Relaxed crystal structures

Mg2InPN4 (Pmn21), relaxed in r2SCANh:
{"group": "Pmn2_1", "cell": {"a": 6.416, "b": 5.65, "c": 5.216}, "sites": [["Mg", "4b", 0.2472, 0.1689, 0], ["In", "2a", 0, 0.3524, 0.4982], ["P", "2a", 0, 0.6761, 0.9925], ["N", "2a", 0, 0.3942, 0.0833], ["N", "2a", 0, 0.6895, 0.6776], ["N", "4b", 0.2081, 0.8183, 0.1041]]}

Mg15In8SnP8N32 (P1), relaxed in r2SCANh:
{"group": "P1", "cell": {"a": 10.107, "b": 10.018, "c": 10.018, "alpha": 117.11, "beta": 99.33, "gamma": 112.19}, "sites": [["Sn", "1a", 0.8063, 0.9448, 0.8619], ["Mg", "1a", 0.4588, 0.8296, 0.123], ["Mg", "1a", 0.5385, 0.9206, 0.625], ["Mg", "1a", 0.2113, 0.8405, 0.8873], ["Mg", "1a", 0.2912, 0.9159, 0.3757], ["Mg", "1a", 0.9604, 0.838, 0.6231], ["Mg", "1a", 0.0414, 0.9179, 0.1226], ["Mg", "1a", 0.7111, 0.8349, 0.3741], ["Mg", "1a", 0.2823, 0.4073, 0.8782], ["Mg", "1a", 0.9665, 0.3503, 0.1448], ["Mg", "1a", 0.0385, 0.4125, 0.6259], ["Mg", "1a", 0.7111, 0.3339, 0.8791], ["Mg", "1a", 0.798, 0.4215, 0.3805], ["Mg", "1a", 0.4562, 0.3321, 0.6227], ["Mg", "1a", 0.5407, 0.4185, 0.1261], ["Mg", "1a", 0.2092, 0.3243, 0.3637], ["In", "1a", 0.3193, 0.0761, 0.7553], ["In", "1a", 0.4514, 0.1795, 0.259], ["In", "1a", 0.8274, 0.0753, 0.2475], ["In", "1a", 0.9059, 0.153, 0.7391], ["In", "1a", 0.8256, 0.5672, 0.7501], ["In", "1a", 0.9262, 0.6798, 0.2526], ["In", "1a", 0.3273, 0.5778, 0.2556], ["In", "1a", 0.4177, 0.667, 0.7465], ["P", "1a", 0.1769, 0.1619, 1.0267], ["P", "1a", 0.5866, 0.0853, 0.9998], ["P", "1a", 0.6614, 0.1585, 0.4961], ["P", "1a", 0.0872, 0.0825, 0.4925], ["P", "1a", 0.6581, 0.6547, 0.9901], ["P", "1a", 0.0835, 0.577, 0.9967], ["P", "1a", 0.1668, 0.666, 0.5058], ["P", "1a", 0.5871, 0.5843, 0.4966], ["N", "1a", 0.306, 0.8541, 0.5503], ["N", "1a", 0.4483, 0.9828, 0.0413], ["N", "1a", 0.1456, 0.9968, 0.8477], ["N", "1a", 0.59, 0.9293, 0.8389], ["N", "1a", 0.4833, 0.6359, 0.9449], ["N", "1a", 0.7598, 0.2121, 0.1553], ["N", "1a", 0.1949, 0.6496, 0.6652], ["N", "1a", 0.5508, 0.2082, 0.9489], ["N", "1a", 0.7988, 0.8446, 0.0304], ["N", "1a", 0.9437, 0.9812, 0.5306], ["N", "1a", 0.6551, 0.9941, 0.3373], ["N", "1a", 0.0974, 0.9346, 0.3362], ["N", "1a", 0.9922, 0.6477, 0.4529], ["N", "1a", 0.2587, 0.2094, 0.6554], ["N", "1a", 0.6963, 0.6465, 0.1534], ["N", "1a", 0.0562, 0.2109, 0.4455], ["N", "1a", 0.8047, 0.3447, 0.539], ["N", "1a", 0.9444, 0.4874, 0.0482], ["N", "1a", 0.6524, 0.4899, 0.8362], ["N", "1a", 0.0841, 0.4197, 0.8384], ["N", "1a", 1.0196, 0.1612, 1.0493], ["N", "1a", 0.2601, 0.7059, 0.1533], ["N", "1a", 0.6889, 0.1472, 0.6541], ["N", "1a", 0.0515, 0.704, 0.9481], ["N", "1a", 0.3053, 0.346, 0.0533], ["N", "1a", 0.4465, 0.4883, 0.5416], ["N", "1a", 0.1646, 0.5049, 0.3532], ["N", "1a", 0.6053, 0.4437, 0.344], ["N", "1a", 0.4896, 0.1436, 0.4496], ["N", "1a", 0.764, 0.7053, 0.6569], ["N", "1a", 0.2318, 0.1367, 0.1723], ["N", "1a", 0.5586, 0.7155, 0.4534]]}

Mg16In7SbP8N32 (Cm), relaxed in r2SCANh:
{"group": "Cm", "cell": {"a": 15.254, "b": 13.024, "c": 10.392, "beta": 132.51}, "sites": [["Mg", "4b", 0, 0.1223, 0], ["Mg", "4b", 0.0003, 0.3744, 0.5033], ["Mg", "4b", 0.0019, 0.1228, 0.5042], ["Mg", "4b", 0.0025, 0.3733, 0.008], ["Mg", "4b", 0.1675, 0.3734, 0.9224], ["Mg", "4b", 0.1685, 0.3745, 0.4216], ["Mg", "4b", 0.171, 0.1251, 0.9213], ["Mg", "4b", 0.1745, 0.1273, 0.4274], ["In", "2a", 0.4129, 0, 0.1657], ["In", "2a", 0.9041, 0, 0.652], ["In", "2a", 0.9099, 0, 0.1614], ["In", "4b", 0.2609, 0.251, 0.2633], ["In", "4b", 0.262, 0.2525, 0.7634], ["Sb", "2a", 0.4321, 0, 0.6841], ["P", "2a", 0.2447, 0, 0.2438], ["P", "2a", 0.2558, 0, 0.7518], ["P", "2a", 0.7453, 0, 0.7454], ["P", "2a", 0.7477, 0, 0.2452], ["P", "4b", 0.4233, 0.2514, 0.1724], ["P", "4b", 0.4238, 0.258, 0.6741], ["N", "2a", 0.2425, 0, 0.0834], ["N", "2a", 0.2607, 0, 0.5933], ["N", "2a", 0.3865, 0, 0.436], ["N", "2a", 0.3948, 0, 0.9394], ["N", "2a", 0.7359, 0, 0.5781], ["N", "2a", 0.7399, 0, 0.0799], ["N", "2a", 0.8871, 0, 0.9311], ["N", "2a", 0.8893, 0, 0.4294], ["N", "4b", 0.1748, 0.3963, 0.731], ["N", "4b", 0.1757, 0.1038, 0.2297], ["N", "4b", 0.1774, 0.397, 0.2324], ["N", "4b", 0.1811, 0.1025, 0.7275], ["N", "4b", 0.2813, 0.2503, 0.0753], ["N", "4b", 0.2808, 0.2544, 0.5742], ["N", "4b", 0.4306, 0.2521, 0.022], ["N", "4b", 0.4309, 0.2519, 0.5221], ["N", "4b", 0.4931, 0.1473, 0.2978], ["N", "4b", 0.493, 0.3632, 0.7926], ["N", "4b", 0.4958, 0.1636, 0.8097], ["N", "4b", 0.4958, 0.3541, 0.3002]]}

BiMg16In7P8N32 (Cm), relaxed in r2SCANh:
{"group": "Cm", "cell": {"a": 15.319, "b": 12.992, "c": 10.433, "beta": 132.61}, "sites": [["Bi", "2a", 0, 0, 0], ["Mg", "4b", 0.0756, 0.3779, 0.3217], ["Mg", "4b", 0.0766, 0.1253, 0.8218], ["Mg", "4b", 0.0772, 0.3765, 0.8261], ["Mg", "4b", 0.0788, 0.1272, 0.3325], ["Mg", "4b", 0.2447, 0.3739, 0.2422], ["Mg", "4b", 0.2461, 0.1261, 0.7456], ["Mg", "4b", 0.2471, 0.129, 0.2478], ["Mg", "4b", 0.2466, 0.3726, 0.7438], ["In", "2a", 0.4796, 0, 0.9728], ["In", "2a", 0.4849, 0, 0.4838], ["In", "2a", 0.9858, 0, 0.4839], ["In", "4b", 0.3372, 0.2488, 0.0847], ["In", "4b", 0.3378, 0.2497, 0.5868], ["P", "2a", 0.3214, 0, 0.0681], ["P", "2a", 0.3232, 0, 0.5672], ["P", "2a", 0.8216, 0, 0.5621], ["P", "2a", 0.8255, 0, 0.0699], ["P", "4b", 0.0016, 0.2566, 0.999], ["P", "4b", 0.4991, 0.2491, 0.4938], ["N", "2a", 0.3124, 0, 0.9016], ["N", "2a", 0.3136, 0, 0.4001], ["N", "2a", 0.4625, 0, 0.2542], ["N", "2a", 0.4649, 0, 0.7503], ["N", "2a", 0.8145, 0, 0.3977], ["N", "2a", 0.8195, 0, 0.9036], ["N", "2a", 0.9638, 0, 0.7444], ["N", "2a", 0.9672, 0, 0.2546], ["N", "4b", 0.0053, 0.2527, 0.3429], ["N", "4b", 0.0076, 0.25, 0.8464], ["N", "4b", 0.0673, 0.3632, 0.1141], ["N", "4b", 0.0703, 0.1468, 0.618], ["N", "4b", 0.0704, 0.3538, 0.6214], ["N", "4b", 0.0783, 0.1644, 0.1404], ["N", "4b", 0.2504, 0.1037, 0.0528], ["N", "4b", 0.2522, 0.3965, 0.5508], ["N", "4b", 0.2541, 0.1033, 0.5562], ["N", "4b", 0.2544, 0.3966, 0.0522], ["N", "4b", 0.3585, 0.2485, 0.8988], ["N", "4b", 0.3584, 0.251, 0.3999]]}

Mg16In8AsP7N32 (Cm), relaxed in r2SCANh:
{"group": "Cm", "cell": {"a": 15.417, "b": 12.873, "c": 10.458, "beta": 132.68}, "sites": [["Mg", "4b", 0, 0.1233, 0], ["Mg", "4b", 0.0009, 0.3759, 0.501], ["Mg", "4b", 0.0032, 0.375, 0.0033], ["Mg", "4b", 0.1687, 0.1278, 0.4154], ["Mg", "4b", 0.1689, 0.128, 0.9216], ["Mg", "4b", 0.17, 0.3737, 0.4202], ["Mg", "4b", 0.1698, 0.3738, 0.9201], ["Mg", "4b", 0.4982, 0.3748, 0.4977], ["In", "2a", 0.4108, 0, 0.6568], ["In", "2a", 0.4116, 0, 0.1641], ["In", "2a", 0.9087, 0, 0.1577], ["In", "2a", 0.9088, 0, 0.6579], ["In", "4b", 0.2616, 0.25, 0.2605], ["In", "4b", 0.2617, 0.2525, 0.7608], ["As", "2a", 0.2475, 0, 0.7443], ["P", "2a", 0.2471, 0, 0.2414], ["P", "2a", 0.7468, 0, 0.7433], ["P", "2a", 0.7477, 0, 0.2441], ["P", "4b", 0.4233, 0.2504, 0.1696], ["P", "4b", 0.4226, 0.2499, 0.6691], ["N", "2a", 0.2399, 0, 0.5674], ["N", "2a", 0.241, 0, 0.0779], ["N", "2a", 0.3882, 0, 0.4272], ["N", "2a", 0.3986, 0, 0.9445], ["N", "2a", 0.7404, 0, 0.0797], ["N", "2a", 0.7403, 0, 0.5795], ["N", "2a", 0.8875, 0, 0.9293], ["N", "2a", 0.8884, 0, 0.43], ["N", "4b", 0.171, 0.112, 0.7265], ["N", "4b", 0.1758, 0.104, 0.2249], ["N", "4b", 0.1757, 0.3966, 0.7282], ["N", "4b", 0.1774, 0.3959, 0.2298], ["N", "4b", 0.282, 0.2499, 0.574], ["N", "4b", 0.2828, 0.2506, 0.0751], ["N", "4b", 0.4287, 0.2492, 0.5181], ["N", "4b", 0.4299, 0.2502, 0.019], ["N", "4b", 0.493, 0.3538, 0.7957], ["N", "4b", 0.4944, 0.1462, 0.7962], ["N", "4b", 0.494, 0.3545, 0.2952], ["N", "4b", 0.4951, 0.1472, 0.2978]]}

CaMg15In8P8N32 (P1), relaxed in r2SCANh:
{"group": "P1", "cell": {"a": 10.038, "b": 10.06, "c": 10.059, "alpha": 117.35, "beta": 100.49, "gamma": 110.98}, "sites": [["Ca", "1a", 0.7983, 0.9266, 0.8846], ["Mg", "1a", 0.4568, 0.8347, 0.1234], ["Mg", "1a", 0.5346, 0.9133, 0.6199], ["Mg", "1a", 0.2092, 0.837, 0.8761], ["Mg", "1a", 0.2919, 0.9154, 0.3767], ["Mg", "1a", 0.9593, 0.8319, 0.6186], ["Mg", "1a", 0.0415, 0.9168, 0.1271], ["Mg", "1a", 0.7097, 0.8325, 0.3767], ["Mg", "1a", 0.2937, 0.4181, 0.8787], ["Mg", "1a", 0.9607, 0.3441, 0.128], ["Mg", "1a", 0.0393, 0.4176, 0.6231], ["Mg", "1a", 0.7102, 0.3344, 0.8777], ["Mg", "1a", 0.7891, 0.4127, 0.3742], ["Mg", "1a", 0.4583, 0.3353, 0.6258], ["Mg", "1a", 0.5407, 0.4136, 0.1246], ["Mg", "1a", 0.2104, 0.3352, 0.376], ["In", "1a", 0.3236, 0.0744, 0.7498], ["In", "1a", 0.4212, 0.1736, 0.2498], ["In", "1a", 0.8226, 0.0729, 0.2548], ["In", "1a", 0.9292, 0.1814, 0.7463], ["In", "1a", 0.8229, 0.5688, 0.7488], ["In", "1a", 0.9264, 0.6788, 0.2484], ["In", "1a", 0.3252, 0.5726, 0.2483], ["In", "1a", 0.4208, 0.6702, 0.7468], ["P", "1a", 0.166, 0.1668, 0.9967], ["P", "1a", 0.5813, 0.0813, 0.994], ["P", "1a", 0.66, 0.1567, 0.4965], ["P", "1a", 0.0892, 0.0863, 0.4975], ["P", "1a", 0.6619, 0.6568, 1.001], ["P", "1a", 0.0888, 0.5869, 0.9966], ["P", "1a", 0.1612, 0.6587, 0.4948], ["P", "1a", 0.588, 0.5795, 0.4934], ["N", "1a", 0.2995, 0.8448, 0.5406], ["N", "1a", 0.4444, 0.9911, 0.0449], ["N", "1a", 0.1536, 0.9976, 0.8383], ["N", "1a", 0.5735, 0.9267, 0.8306], ["N", "1a", 0.4875, 0.6437, 0.9497], ["N", "1a", 0.7618, 0.2027, 0.1487], ["N", "1a", 0.1914, 0.6432, 0.6544], ["N", "1a", 0.5543, 0.2118, 0.949], ["N", "1a", 0.8059, 0.8425, 0.0576], ["N", "1a", 0.9474, 0.9899, 0.5404], ["N", "1a", 0.6524, 0.9919, 0.3397], ["N", "1a", 0.097, 0.9361, 0.3414], ["N", "1a", 0.9844, 0.6384, 0.4416], ["N", "1a", 0.2633, 0.2131, 0.6578], ["N", "1a", 0.6916, 0.6373, 0.1577], ["N", "1a", 0.0563, 0.2132, 0.4495], ["N", "1a", 0.8011, 0.3407, 0.54], ["N", "1a", 0.9475, 0.4931, 0.0413], ["N", "1a", 0.6556, 0.4949, 0.8411], ["N", "1a", 0.0972, 0.4387, 0.8389], ["N", "1a", 1.0027, 0.1713, 0.9538], ["N", "1a", 0.2633, 0.7117, 0.1565], ["N", "1a", 0.6942, 0.1426, 0.6568], ["N", "1a", 0.0556, 0.7136, 0.9484], ["N", "1a", 0.3114, 0.3489, 0.0441], ["N", "1a", 0.4481, 0.4881, 0.5421], ["N", "1a", 0.1587, 0.4969, 0.3401], ["N", "1a", 0.5891, 0.4257, 0.3345], ["N", "1a", 0.4856, 0.1427, 0.4495], ["N", "1a", 0.7657, 0.6985, 0.6444], ["N", "1a", 0.19, 0.1436, 0.1528], ["N", "1a", 0.5563, 0.7098, 0.4495]]}

YMg16In7P8N32 (Cm), relaxed in r2SCANh:
{"group": "Cm", "cell": {"a": 15.372, "b": 12.91, "c": 10.423, "beta": 132.65}, "sites": [["Y", "2a", 0, 0, 0], ["Mg", "4b", 0.0903, 0.1237, 0.8288], ["Mg", "4b", 0.0902, 0.3776, 0.33], ["Mg", "4b", 0.0912, 0.3764, 0.8324], ["Mg", "4b", 0.0928, 0.1269, 0.336], ["Mg", "4b", 0.2566, 0.3724, 0.7455], ["Mg", "4b", 0.2587, 0.374, 0.2511], ["Mg", "4b", 0.2605, 0.1264, 0.752], ["Mg", "4b", 0.2612, 0.1285, 0.2521], ["In", "2a", 0.4969, 0, 0.9843], ["In", "2a", 0.4984, 0, 0.4899], ["In", "2a", 0.9985, 0, 0.4837], ["In", "4b", 0.3507, 0.2502, 0.0903], ["In", "4b", 0.3524, 0.2499, 0.5934], ["P", "2a", 0.3367, 0, 0.0742], ["P", "2a", 0.3369, 0, 0.5734], ["P", "2a", 0.8331, 0, 0.0687], ["P", "2a", 0.8395, 0, 0.5743], ["P", "4b", 0.0124, 0.2499, 0.4991], ["P", "4b", 0.0157, 0.2524, 0.004], ["N", "2a", 0.3278, 0, 0.4065], ["N", "2a", 0.3294, 0, 0.9093], ["N", "2a", 0.4773, 0, 0.2612], ["N", "2a", 0.4783, 0, 0.7576], ["N", "2a", 0.8203, 0, 0.8999], ["N", "2a", 0.8311, 0, 0.408], ["N", "2a", 0.9784, 0, 0.2501], ["N", "2a", 0.9786, 0, 0.7604], ["N", "4b", 0.0191, 0.2516, 0.3482], ["N", "4b", 0.0215, 0.2502, 0.8513], ["N", "4b", 0.0824, 0.3585, 0.1239], ["N", "4b", 0.083, 0.3533, 0.6261], ["N", "4b", 0.084, 0.1456, 0.6237], ["N", "4b", 0.0885, 0.1529, 0.1345], ["N", "4b", 0.2654, 0.104, 0.0581], ["N", "4b", 0.2673, 0.1038, 0.561], ["N", "4b", 0.2666, 0.3958, 0.0614], ["N", "4b", 0.2669, 0.3963, 0.5577], ["N", "4b", 0.3722, 0.251, 0.4053], ["N", "4b", 0.3731, 0.251, 0.905]]}

Mg16In7AlP8N32 (Cm), relaxed in r2SCANh:
{"group": "Cm", "cell": {"a": 15.339, "b": 12.742, "c": 10.379, "beta": 132.57}, "sites": [["Mg", "4b", 0, 0.1215, 0], ["Mg", "4b", 0.0002, 0.1217, 0.5112], ["Mg", "4b", 0.0014, 0.3765, 0.0077], ["Mg", "4b", 0.0022, 0.3751, 0.5077], ["Mg", "4b", 0.1668, 0.1247, 0.9229], ["Mg", "4b", 0.1692, 0.1268, 0.4256], ["Mg", "4b", 0.1722, 0.3742, 0.9292], ["Mg", "4b", 0.1723, 0.3747, 0.4264], ["In", "2a", 0.4092, 0, 0.1678], ["In", "2a", 0.412, 0, 0.6666], ["In", "2a", 0.9115, 0, 0.1675], ["In", "4b", 0.2612, 0.2503, 0.769], ["In", "4b", 0.2626, 0.2493, 0.2692], ["Al", "2a", 0.9041, 0, 0.662], ["P", "2a", 0.2481, 0, 0.259], ["P", "2a", 0.2476, 0, 0.7574], ["P", "2a", 0.7481, 0, 0.7517], ["P", "2a", 0.752, 0, 0.2649], ["P", "4b", 0.4224, 0.255, 0.6838], ["P", "4b", 0.4243, 0.2502, 0.1836], ["N", "2a", 0.2423, 0, 0.4112], ["N", "2a", 0.2423, 0, 0.91], ["N", "2a", 0.3882, 0, 0.8507], ["N", "2a", 0.3895, 0, 0.3563], ["N", "2a", 0.7448, 0, 0.9075], ["N", "2a", 0.7567, 0, 0.4288], ["N", "2a", 0.8853, 0, 0.829], ["N", "2a", 0.89, 0, 0.3511], ["N", "4b", 0.1749, 0.1045, 0.6305], ["N", "4b", 0.1752, 0.3953, 0.6275], ["N", "4b", 0.177, 0.104, 0.1314], ["N", "4b", 0.1775, 0.3966, 0.1357], ["N", "4b", 0.2826, 0.2489, 0.9984], ["N", "4b", 0.2826, 0.2497, 0.497], ["N", "4b", 0.4294, 0.2495, 0.8482], ["N", "4b", 0.4316, 0.252, 0.3491], ["N", "4b", 0.4852, 0.3683, 0.6986], ["N", "4b", 0.4947, 0.3541, 0.1945], ["N", "4b", 0.4959, 0.1452, 0.2005], ["N", "4b", 0.4981, 0.1523, 0.7014]]}
